Relaxed structures from a DFT study of Sb on Si's site next to a vacancy of Si in Si (Fd-3m)

They can include metastable forms, forms that only their symmetry keeps from distorting, and reference structures, such as a clean host or a free molecule. Many lattices were held, and may come from another functional. Learned potentials proposed many of the starting structures, and made any amorphous part.

A supercell with the defect (1 Sb and 214 Si atoms, net moment 3 μB), relaxed in HSE06:
215
Lattice="16.3327 0 0 0 0 16.3327 0 -16.3327 0" pbc="T T T"
Si 0.679 -15.654 0.679
Si 6.122 -15.655 0.686
Si 11.564 -15.651 0.678
Si 3.399 -12.935 0.687
Si 8.846 -12.931 0.682
Si 14.29 -12.928 0.679
Si 0.679 -10.211 0.683
Si 6.124 -10.21 0.683
Si 11.569 -10.208 0.679
Si 3.404 -7.491 0.678
Si 8.848 -7.486 0.68
Si 14.292 -7.484 0.676
Si 0.68 -4.764 0.678
Si 6.126 -4.765 0.679
Si 11.572 -4.762 0.676
Si 3.402 -2.043 0.68
Si 8.843 -2.042 0.684
Si 14.291 -2.042 0.68
Si 4.76 -14.296 2.049
Si 10.203 -14.294 2.043
Si 15.649 -14.291 2.04
Si 7.484 -11.572 2.044
Si 12.927 -11.57 2.042
Si 4.761 -8.851 2.043
Si 10.207 -8.849 2.042
Si 15.65 -8.847 2.038
Si 2.039 -6.133 2.034
Si 7.484 -6.128 2.042
Si 12.932 -6.124 2.04
Si 4.763 -3.406 2.039
Si 10.208 -3.404 2.038
Si 15.652 -3.404 2.04
Si 2.038 -0.685 2.041
Si 12.922 -0.682 2.035
Si 2.037 -11.577 2.051
Si 7.477 -0.684 2.05
Si 3.395 -15.661 3.411
Si 8.841 -15.655 3.406
Si 14.278 -15.649 3.39
Si 0.675 -12.944 3.417
Si 6.122 -12.933 3.406
Si 11.563 -12.931 3.402
Si 3.401 -10.213 3.406
Si 8.845 -10.21 3.403
Si 14.29 -10.207 3.4
Si 0.68 -7.491 3.398
Si 6.124 -7.492 3.403
Si 11.569 -7.484 3.401
Si 3.405 -4.778 3.389
Si 8.849 -4.766 3.4
Si 14.292 -4.763 3.404
Si 0.679 -2.044 3.404
Si 6.11 -2.047 3.416
Si 11.565 -2.041 3.4
Si 2.041 -3.424 4.747
Si 15.63 -0.682 4.746
Si 2.037 -14.313 4.786
Si 7.478 -14.296 4.768
Si 12.925 -14.291 4.762
Si 4.759 -11.578 4.768
Si 10.203 -11.571 4.765
Si 15.649 -11.566 4.765
Si 7.483 -8.853 4.766
Si 2.041 -8.848 4.763
Si 12.929 -8.845 4.764
Si 4.764 -6.129 4.762
Si 10.209 -6.126 4.765
Si 15.652 -6.129 4.759
Si 7.488 -3.406 4.763
Si 12.925 -3.404 4.759
Si 4.741 -0.685 4.786
Si 10.207 -0.681 4.763
Si 0.621 -15.652 6.125
Si 6.117 -15.66 6.133
Si 11.568 -15.653 6.124
Si 3.395 -12.938 6.133
Si 8.841 -12.933 6.127
Si 14.277 -12.918 6.121
Si 0.681 -10.208 6.125
Si 6.121 -10.215 6.127
Si 11.563 -10.206 6.124
Si 3.403 -7.488 6.124
Si 8.848 -7.491 6.124
Si 14.292 -7.482 6.125
Si 0.681 -4.766 6.121
Si 6.137 -4.778 6.121
Si 11.572 -4.763 6.126
Si 3.402 -2.1 6.126
Si 8.848 -2.043 6.125
Si 14.289 -2.041 6.122
Si 4.741 -14.314 7.489
Si 10.206 -14.291 7.485
Si 15.629 -14.275 7.487
Si 2.039 -11.57 7.489
Si 7.476 -11.579 7.489
Si 12.921 -11.562 7.488
Si 4.764 -8.85 7.485
Si 10.207 -8.847 7.487
Si 15.653 -8.845 7.486
Si 2.043 -6.124 7.483
Si 7.493 -6.133 7.488
Si 12.941 -6.114 7.487
Si 4.781 -3.426 7.487
Si 10.209 -3.403 7.487
Si 15.664 -3.39 7.455
Si 7.486 -0.684 7.489
Si 12.931 -0.679 7.484
Sb 1.71 -1.012 7.818
Si 8.847 -15.653 8.848
Si 14.289 -15.65 8.846
Si 0.679 -12.932 8.849
Si 11.564 -12.927 8.847
Si 3.403 -10.208 8.847
Si 8.843 -10.211 8.847
Si 14.291 -10.206 8.848
Si 0.683 -7.483 8.846
Si 6.128 -7.491 8.846
Si 11.574 -7.481 8.845
Si 3.405 -4.766 8.846
Si 8.85 -4.765 8.848
Si 14.317 -4.738 8.838
Si 6.124 -2.044 8.849
Si 11.572 -2.041 8.845
Si 3.401 -15.652 8.905
Si 6.11 -12.945 8.852
Si 2.041 -14.274 10.231
Si 7.486 -14.292 10.21
Si 12.927 -14.288 10.208
Si 4.763 -11.568 10.21
Si 10.207 -11.565 10.21
Si 15.652 -11.568 10.209
Si 2.041 -8.847 10.208
Si 7.489 -8.847 10.209
Si 12.933 -8.841 10.207
Si 4.768 -6.129 10.208
Si 10.214 -6.122 10.207
Si 15.659 -6.113 10.201
Si 2.072 -3.389 10.194
Si 7.488 -3.404 10.209
Si 12.942 -3.396 10.201
Si 4.78 -0.681 10.23
Si 10.209 -0.682 10.208
Si 15.665 -0.651 10.194
Si 0.69 -4.737 11.542
Si 14.317 -2.033 11.542
Si 11.572 -15.653 11.568
Si 0.682 -15.649 11.57
Si 6.137 -15.649 11.583
Si 3.407 -12.917 11.582
Si 8.848 -12.928 11.571
Si 14.292 -12.931 11.569
Si 0.68 -10.207 11.57
Si 6.126 -10.207 11.569
Si 11.572 -10.204 11.568
Si 3.401 -7.483 11.567
Si 8.851 -7.483 11.567
Si 14.297 -7.477 11.563
Si 6.124 -4.763 11.569
Si 11.579 -4.758 11.563
Si 3.406 -2.041 11.571
Si 8.848 -2.042 11.57
Si 4.764 -14.291 12.934
Si 10.209 -14.292 12.932
Si 15.652 -14.287 12.934
Si 2.039 -11.562 12.938
Si 7.484 -11.569 12.933
Si 12.932 -11.567 12.93
Si 4.762 -8.845 12.931
Si 10.21 -8.845 12.929
Si 15.653 -8.841 12.926
Si 2.04 -6.113 12.919
Si 7.488 -6.124 12.929
Si 12.933 -6.122 12.926
Si 4.768 -3.402 12.935
Si 10.213 -3.402 12.926
Si 15.66 -3.396 12.917
Si 2.043 -0.679 12.929
Si 7.493 -0.683 12.938
Si 12.942 -0.682 12.918
Si 3.403 -15.653 14.293
Si 8.849 -15.652 14.296
Si 14.292 -15.652 14.289
Si 0.68 -12.926 14.295
Si 6.124 -12.932 14.296
Si 11.57 -12.929 14.29
Si 3.402 -10.206 14.295
Si 8.849 -10.207 14.291
Si 14.292 -10.204 14.288
Si 0.682 -7.482 14.286
Si 6.126 -7.484 14.29
Si 11.572 -7.484 14.288
Si 3.402 -4.762 14.289
Si 8.85 -4.762 14.288
Si 14.297 -4.759 14.282
Si 0.683 -2.041 14.289
Si 6.128 -2.042 14.296
Si 11.572 -2.04 14.286
Si 10.209 -6.125 15.649
Si 15.653 -6.122 15.647
Si 12.934 -3.401 15.645
Si 15.651 -0.682 15.65
Si 2.041 -14.292 15.652
Si 7.485 -14.294 15.657
Si 12.929 -14.292 15.652
Si 4.761 -11.572 15.657
Si 10.208 -11.57 15.653
Si 15.649 -11.566 15.652
Si 2.04 -8.847 15.652
Si 7.486 -8.848 15.652
Si 12.93 -8.846 15.65
Si 4.763 -6.125 15.651
Si 2.041 -3.403 15.651
Si 7.489 -3.405 15.653
Si 4.764 -0.681 15.654
Si 10.207 -0.681 15.653
